Relaxed structures: Fm-3m KCl(100) on F-43m GaN(100)

1 cell of KCl(100) on 2 of GaN(100), with [01-1] along [001]; the film is strained by +1.9% and +1.9% in the plane and −0.2% along its normal. The learned potential PET-MAD placed the film on the substrate, for up to three pairs of terminations. DFT then relaxed up to 6 Å on each side of the interface, with the rest of the substrate held and the rest of the film rigid, and the same atoms of each slab alone.

The interface (6 Cl, 18 Ga, 6 K and 18 N atoms), relaxed in r2SCAN+rVV10:
48
Lattice="3.1795 3.1795 0 -3.1795 3.1795 0 0 0 50.4" pbc="T T F"
Ga -1.588 4.769 6.727
N -0.079 1.592 7.288
N 0.078 4.771 7.295
Ga -0.001 0.003 8.421
Ga 0.001 3.18 8.421
N -1.589 3.177 9.549
N 1.59 3.185 9.55
Ga -1.589 1.591 10.671
Ga 1.59 1.591 10.671
N 0 1.59 11.79
N 0 4.769 11.79
Ga 0 0 12.914
Ga 0 3.179 12.914
N -1.59 3.18 14.038
N 1.59 3.18 14.038
Ga -1.59 1.59 15.162
Ga 1.59 1.59 15.162
N 0 1.59 16.287
N 0 4.769 16.287
Ga 0 0 17.411
Ga 0 3.179 17.411
N -1.59 3.18 18.535
N 1.59 3.18 18.535
Ga -1.59 1.59 19.659
Ga 1.59 1.59 19.659
N 0.001 1.589 20.778
N 0.001 4.769 20.778
Ga -3.178 3.179 21.899
Ga 0.003 3.179 21.898
N -1.588 3.178 23.015
N 1.594 3.178 23.017
Ga -1.584 1.591 24.144
Ga -1.584 4.765 24.144
N 0.004 1.512 25.287
N 0.004 4.843 25.287
Ga 0.027 3.178 25.947
K -3.103 3.176 27.66
Cl 0.1 3.177 28.309
Cl -3.056 3.16 31.187
K 0.124 3.159 31.324
K -3.041 3.151 34.363
Cl 0.139 3.151 34.363
Cl -3.041 3.151 37.476
K 0.139 3.151 37.476
Cl 0.134 3.149 40.591
K -3.028 3.159 40.593
Cl -3.039 3.149 43.701
K 0.141 3.151 43.682

The strained slab of Fm-3m KCl(100) alone (6 Cl and 6 K atoms), relaxed in r2SCAN+rVV10:
12
Lattice="3.1795 3.1795 0 -3.1795 3.1795 0 0 0 28.8" pbc="T T F"
Cl 0.155 3.154 6.625
K -3.023 3.154 6.657
Cl -3.026 3.146 9.735
K 0.155 3.146 9.726
K -3.018 3.138 12.837
Cl 0.161 3.138 12.837
Cl -3.018 3.138 15.95
K 0.161 3.138 15.95
K -3.006 3.146 19.067
Cl 0.156 3.136 19.064
Cl -3.017 3.136 22.175
K 0.164 3.138 22.155

The interface (6 Cl, 18 Ga, 6 K and 18 N atoms), relaxed in r2SCAN+rVV10:
48
Lattice="3.1795 3.1795 0 -3.1795 3.1795 0 0 0 51.84" pbc="T T F"
N -0.064 1.591 6.697
Ga 0.005 0.264 7.908
Ga 0.005 2.916 7.913
N -1.59 3.185 9.015
N 1.591 3.177 9.016
Ga 1.573 4.77 10.148
Ga -1.572 4.77 10.153
N 0 1.59 11.256
N 0.001 4.77 11.27
Ga 0 0 12.39
Ga 0 3.179 12.39
N -1.59 3.18 13.514
N 1.59 3.18 13.514
Ga -1.59 1.59 14.638
Ga 1.59 1.59 14.638
N 0 1.59 15.762
N 0 4.769 15.762
Ga 0 0 16.887
Ga 0 3.179 16.887
N -1.59 3.18 18.011
N 1.59 3.18 18.011
Ga -1.59 1.59 19.135
Ga 1.59 1.59 19.135
N 0 1.59 20.259
N 0 4.769 20.259
Ga -3.175 3.179 21.381
Ga -0.003 3.179 21.381
N -1.588 3.18 22.504
N 1.591 3.176 22.502
Ga 1.592 1.597 23.631
Ga 1.592 4.758 23.623
N -0.003 1.585 24.751
N 0.007 4.765 24.751
Ga -2.943 3.171 25.872
Ga -0.231 3.171 25.872
N -1.587 3.242 27.027
Cl 1.6 3.217 29.251
K -1.579 3.214 29.593
Cl -1.577 3.209 32.649
K 1.602 3.209 32.558
K -1.578 3.21 35.712
Cl 1.602 3.21 35.712
Cl -1.578 3.21 38.825
K 1.602 3.21 38.825
K -1.565 3.219 41.942
Cl 1.597 3.208 41.94
K 1.604 3.211 45.031
Cl -1.576 3.208 45.05
